Relaxed point defects in HfO2 (P21/c)

Each is one defect in a periodic cell, named by the atoms that it adds and removes. Nearby atoms may have rearranged, and its site needn't be the most stable one. Unless it was free, the lattice is the bulk crystal's, which may come from another functional.

One interstitial Si atom (Hf24O48Si, charge +2), loosely relaxed in r2SCAN:
73
Lattice="5.9795 -5.1809 -5.2321 5.9795 5.1809 -5.2321 3.3849 0 10.4436" pbc="T T T"
O 8.459 0.835 -7.026
Hf 10.242 -0.135 -6.705
Hf 7.324 2.361 -6.313
O 9.212 -1.775 -6.045
Si 6.959 -2.771 -5.465
O 10.826 1.268 -5.295
O 11.39 -1.233 -5.092
O 6.247 3.947 -5.128
O 6.188 -1.319 -4.97
O 7.996 1.767 -4.383
O 7.928 -3.318 -4.204
Hf 9.83 -2.355 -4.098
Hf 9.759 2.797 -4.124
Hf 11.997 0.226 -3.683
Hf 6.877 0.234 -3.636
O 8.626 -0.813 -3.463
O 5.257 -3.847 -2.666
O 10.422 1.331 -2.71
O 5.275 1.367 -2.709
O 10.918 -1.34 -2.504
O 5.759 3.864 -2.525
O 5.765 -1.329 -2.449
O 2.516 0.747 -1.801
O 7.584 0.848 -1.775
O 12.765 0.886 -1.801
O 7.555 -4.378 -1.733
Hf 14.486 -0.181 -1.57
Hf 4.222 -0.236 -1.482
Hf 9.328 -0.209 -1.539
Hf 6.421 -2.795 -1.069
Hf 6.412 2.375 -1.063
O 8.162 -1.75 -0.852
O 3.076 -1.789 -0.819
O 8.137 3.43 -0.827
O 4.835 1.253 -0.082
O 9.951 1.253 -0.128
O 10.472 -1.255 0.08
O 5.348 -1.263 0.15
O 7.151 -3.443 0.813
O 7.136 1.722 0.823
O 12.25 1.726 0.812
Hf 8.84 -2.378 1.039
Hf 8.84 2.787 1.075
Hf 5.967 0.204 1.543
Hf 11.027 0.286 1.477
Hf 0.879 0.147 1.634
O 7.671 -0.883 1.817
O 2.628 -0.818 1.784
O 7.742 4.329 1.819
O 12.716 -1.002 1.895
O 9.601 -3.853 2.354
O 4.42 1.349 2.508
O 9.521 1.356 2.492
O 9.994 -1.227 2.586
O 4.908 -1.335 2.742
O 10.046 3.833 2.709
Hf 11.549 -2.539 2.88
O 6.733 0.869 3.465
Hf 3.337 -0.222 3.714
Hf 8.412 -0.236 3.675
Hf 5.568 -2.806 4.12
Hf 5.56 2.397 4.142
O 7.314 3.474 4.435
O 7.292 -1.727 4.461
O 4.037 1.227 5.067
O 9.103 1.216 5.119
O 9.086 -3.909 5.237
O 4.455 -1.313 5.317
O 6.243 1.791 6.179
Hf 8.138 2.798 6.231
Hf 7.91 -2.373 6.417
Hf 5.071 0.073 6.703
O 6.843 -0.852 7.028

One interstitial Si atom (Hf24O48Si, charge +4), loosely relaxed in r2SCAN:
73
Lattice="5.9795 -5.1809 -5.2321 5.9795 5.1809 -5.2321 3.3849 0 10.4436" pbc="T T T"
O 8.394 0.831 -7.006
Hf 10.103 -0.24 -6.79
Hf 7.234 -2.704 -6.316
Hf 7.26 2.386 -6.337
O 9.029 -1.785 -6.012
O 11.414 -1.21 -5.178
O 10.658 1.187 -5.21
O 6.202 -1.203 -5.15
O 6.175 3.927 -5.132
O 7.972 1.751 -4.384
Hf 10.033 -2.363 -4.276
O 7.942 -3.218 -4.161
Hf 9.63 2.855 -4.064
Hf 6.788 0.297 -3.76
Hf 11.985 0.209 -3.623
O 8.573 -1.015 -3.382
Si 7.772 -2.358 -2.686
O 5.287 1.264 -2.718
O 10.378 1.368 -2.68
O 5.166 -3.912 -2.649
O 6.191 -1.657 -2.635
O 10.916 -1.289 -2.535
O 5.764 3.829 -2.539
O 7.589 -3.962 -1.936
O 7.631 0.847 -1.848
O 12.726 0.908 -1.797
O 2.409 0.859 -1.665
Hf 14.432 -0.209 -1.536
Hf 4.065 -0.139 -1.474
Hf 9.4 -0.099 -1.493
O 8.171 -1.814 -1.076
Hf 6.509 2.375 -1.135
Hf 6.078 -2.89 -0.817
O 3.029 -1.751 -0.774
O 8.154 3.542 -0.845
O 4.886 1.276 -0.128
O 9.966 1.308 -0.099
O 5.296 -1.249 0.102
O 10.385 -1.23 0.087
O 7.143 -3.471 0.772
O 12.261 1.744 0.808
O 7.164 1.759 0.774
Hf 8.911 -2.409 1.072
Hf 8.888 2.839 1.087
Hf 0.736 0.143 1.529
Hf 6.034 0.228 1.529
Hf 11.078 0.232 1.522
O 7.707 -0.882 1.724
O 12.775 -0.89 1.799
O 2.527 -0.755 1.816
O 7.719 4.33 1.828
O 9.55 -3.825 2.481
O 4.408 1.401 2.479
O 9.504 1.355 2.486
O 4.857 -1.279 2.727
O 9.998 -1.333 2.698
O 10.043 3.864 2.714
O 6.712 0.873 3.393
Hf 3.369 -0.161 3.697
Hf 8.44 -0.185 3.669
Hf 5.559 -2.754 4.147
Hf 5.562 2.393 4.137
O 7.281 -1.704 4.42
O 7.253 3.477 4.426
O 9.149 -3.905 5.143
O 3.967 1.277 5.106
O 9.069 1.281 5.096
O 4.493 -1.212 5.34
O 6.272 1.708 6.041
Hf 7.985 -2.41 6.265
Hf 7.972 2.792 6.288
Hf 5.121 0.205 6.759
O 6.972 -0.846 7.108

One interstitial Si atom (Hf24O48Si), loosely relaxed in r2SCAN:
73
Lattice="5.9795 -5.1809 -5.2321 5.9795 5.1809 -5.2321 3.3849 0 10.4436" pbc="T T T"
O 8.598 1.015 -7.129
Hf 10.308 -0.204 -6.776
Hf 7.321 -2.834 -6.309
Hf 7.266 2.385 -6.317
O 9.151 -1.962 -6.181
O 11.025 1.341 -5.378
O 11.454 -1.291 -5.155
O 6.051 -1.393 -5.077
O 6.251 3.885 -5.128
Si 8.571 0.103 -5.012
O 8.064 -3.431 -4.401
O 8.153 1.73 -4.347
Hf 9.852 -2.439 -4.201
Hf 6.612 0.118 -3.66
Hf 12.023 0.213 -3.747
O 8.543 -0.869 -3.451
O 5.371 -3.886 -2.759
O 10.42 1.324 -2.765
O 5.184 1.354 -2.677
O 5.73 -1.384 -2.464
O 10.883 -1.328 -2.546
O 5.884 3.806 -2.546
O 12.734 0.847 -1.85
O 7.654 -4.343 -1.816
O 2.427 0.754 -1.762
O 7.563 0.805 -1.829
Hf 14.453 -0.229 -1.554
Hf 4.182 -0.233 -1.486
Hf 9.34 -0.199 -1.529
Hf 6.523 -2.813 -1.113
Hf 6.466 2.356 -1.111
O 3.045 -1.743 -0.771
O 8.219 -1.721 -0.82
O 8.212 3.412 -0.848
O 4.897 1.235 -0.085
O 9.959 1.235 -0.128
O 10.509 -1.258 0.103
O 5.411 -1.224 0.116
O 12.269 1.666 0.73
O 7.262 -3.461 0.805
O 7.213 1.71 0.798
Hf 8.944 -2.382 1.088
Hf 3.901 -2.322 1.091
Hf 8.922 2.788 1.069
Hf 0.938 0.188 1.503
Hf 6.065 0.214 1.537
Hf 11.132 0.194 1.53
O 7.779 -0.874 1.815
O 2.687 -0.841 1.78
O 12.872 -0.846 1.797
O 7.75 4.3 1.774
O 9.564 -3.849 2.482
O 4.48 1.33 2.492
O 9.572 1.309 2.522
O 4.967 -1.339 2.722
O 10.038 3.814 2.712
O 10.085 -1.334 2.759
O 6.772 0.862 3.435
Hf 8.476 -0.253 3.732
Hf 3.383 -0.23 3.698
Hf 5.573 -2.836 4.109
Hf 5.585 2.375 4.132
O 7.246 -1.752 4.392
O 7.297 3.462 4.411
O 9.128 -3.994 5.098
O 4.025 1.246 5.094
O 9.043 1.269 5.144
O 4.509 -1.272 5.34
O 6.295 1.735 6.05
Hf 7.972 -2.462 6.318
Hf 8.028 2.811 6.319
Hf 5.155 0.2 6.743
O 6.868 -0.884 7.025

One interstitial Si atom (Hf24O48Si, charge +1, atomic moments summing to 0.7 μB), loosely relaxed in r2SCAN:
73
Lattice="5.9795 -5.1809 -5.2321 5.9795 5.1809 -5.2321 3.3849 0 10.4436" pbc="T T T"
O 8.406 0.78 -7.008
Hf 10.137 -0.222 -6.722
Hf 7.301 2.35 -6.325
O 9.012 -1.74 -6.008
O 10.863 1.254 -5.332
O 6.242 -1.276 -5.138
O 11.373 -1.205 -5.121
O 6.126 3.86 -5.093
O 8.137 -3.503 -4.38
O 8.056 1.748 -4.407
Hf 9.846 2.717 -4.209
Hf 9.885 -2.288 -4.139
Hf 6.9 0.201 -3.729
Hf 12.046 0.229 -3.705
Hf 6.577 -5.023 -3.619
O 8.642 -0.852 -3.453
O 5.343 1.316 -2.758
O 5.18 -3.815 -2.688
O 10.45 1.326 -2.749
O 5.863 -1.36 -2.551
O 10.944 -1.331 -2.512
O 5.732 3.827 -2.473
O 7.56 -4.351 -1.841
O 2.53 0.935 -1.806
O 7.641 0.851 -1.824
O 12.748 0.877 -1.805
Hf 4.321 -0.202 -1.554
Hf 9.355 -0.215 -1.538
Hf 14.443 -0.233 -1.525
Hf 6.464 -2.796 -1.106
Hf 6.517 2.378 -1.116
O 3.118 -1.911 -0.923
O 8.204 -1.751 -0.85
O 8.206 3.48 -0.833
O 5.019 1.369 -0.152
O 9.997 1.264 -0.147
O 5.46 -1.279 0.071
O 10.484 -1.254 0.098
Si 2.743 0.134 0.326
O 7.206 -3.457 0.787
O 7.245 1.731 0.795
O 12.28 1.746 0.799
Hf 8.911 -2.371 1.062
Hf 8.936 2.808 1.077
Hf 6.035 0.225 1.48
Hf 11.131 0.217 1.495
O 7.733 -0.867 1.776
O 12.855 -0.862 1.784
O 2.531 -0.843 1.758
O 7.767 4.317 1.806
O 9.557 -3.842 2.503
O 4.419 1.336 2.454
O 9.553 1.34 2.472
O 4.865 -1.324 2.676
O 10.033 -1.336 2.696
O 10.068 3.857 2.746
O 6.732 0.86 3.386
Hf 3.362 -0.18 3.716
Hf 8.458 -0.206 3.668
Hf 5.575 -2.792 4.121
Hf 10.637 -2.752 4.095
Hf 5.573 2.366 4.121
O 7.292 -1.708 4.402
O 7.271 3.437 4.396
O 9.105 -3.915 5.135
O 9.116 1.22 5.095
O 3.986 1.252 5.099
O 4.521 -1.24 5.33
O 6.284 1.705 6.008
Hf 8.011 -2.342 6.299
Hf 7.989 2.747 6.298
Hf 5.136 0.204 6.762
O 6.879 -0.833 7.027

One interstitial Si atom (Hf24O48Si, charge +3, atomic moments summing to 0.7 μB), loosely relaxed in r2SCAN:
73
Lattice="5.9795 -5.1809 -5.2321 5.9795 5.1809 -5.2321 3.3849 0 10.4436" pbc="T T T"
O 8.394 0.83 -6.995
Hf 10.103 -0.252 -6.759
Hf 7.233 -2.713 -6.316
Hf 7.26 2.389 -6.334
O 9.024 -1.799 -6.025
O 6.19 -1.197 -5.158
O 10.669 1.205 -5.228
O 11.383 -1.219 -5.148
O 6.171 3.937 -5.13
O 7.957 1.785 -4.382
O 7.882 -3.231 -4.243
Hf 9.941 -2.405 -4.193
Hf 9.643 2.848 -4.079
Hf 6.791 0.302 -3.75
Hf 11.958 0.191 -3.644
O 8.527 -0.86 -3.44
Si 7.914 -2.351 -2.689
O 6.249 -1.676 -2.653
O 5.268 1.282 -2.703
O 10.374 1.357 -2.691
O 5.165 -3.912 -2.65
O 10.903 -1.299 -2.513
O 5.764 3.841 -2.526
O 7.613 -3.981 -1.943
O 7.611 0.882 -1.824
O 12.717 0.901 -1.805
O 2.403 0.849 -1.678
Hf 14.421 -0.211 -1.541
Hf 4.071 -0.13 -1.463
Hf 9.376 -0.087 -1.503
Hf 6.469 2.392 -1.105
O 8.122 -1.764 -1.02
Hf 6.12 -2.883 -0.858
O 3.023 -1.743 -0.783
O 8.142 3.549 -0.834
O 4.876 1.264 -0.107
O 9.968 1.31 -0.106
O 5.299 -1.256 0.091
O 10.384 -1.227 0.087
O 7.146 -3.492 0.764
O 12.265 1.746 0.816
O 7.176 1.75 0.783
Hf 8.905 -2.404 1.063
Hf 8.887 2.84 1.083
Hf 0.744 0.166 1.526
Hf 6.043 0.22 1.522
Hf 11.083 0.23 1.523
O 7.71 -0.905 1.752
O 12.779 -0.887 1.805
O 2.537 -0.755 1.807
O 7.707 4.319 1.829
O 9.547 -3.831 2.471
O 4.496 1.302 2.485
O 9.513 1.354 2.482
O 4.865 -1.317 2.722
O 10.009 -1.334 2.693
O 10.038 3.864 2.711
O 6.75 0.878 3.401
Hf 3.379 -0.17 3.685
Hf 8.451 -0.192 3.674
Hf 5.567 -2.766 4.146
Hf 5.562 2.381 4.126
O 7.278 -1.705 4.427
O 7.249 3.479 4.432
O 9.107 -3.909 5.127
O 3.97 1.278 5.095
O 9.068 1.29 5.096
O 4.496 -1.211 5.339
O 6.272 1.711 6.043
Hf 8.005 -2.41 6.272
Hf 7.975 2.8 6.295
Hf 5.126 0.205 6.758
O 6.986 -0.844 7.11
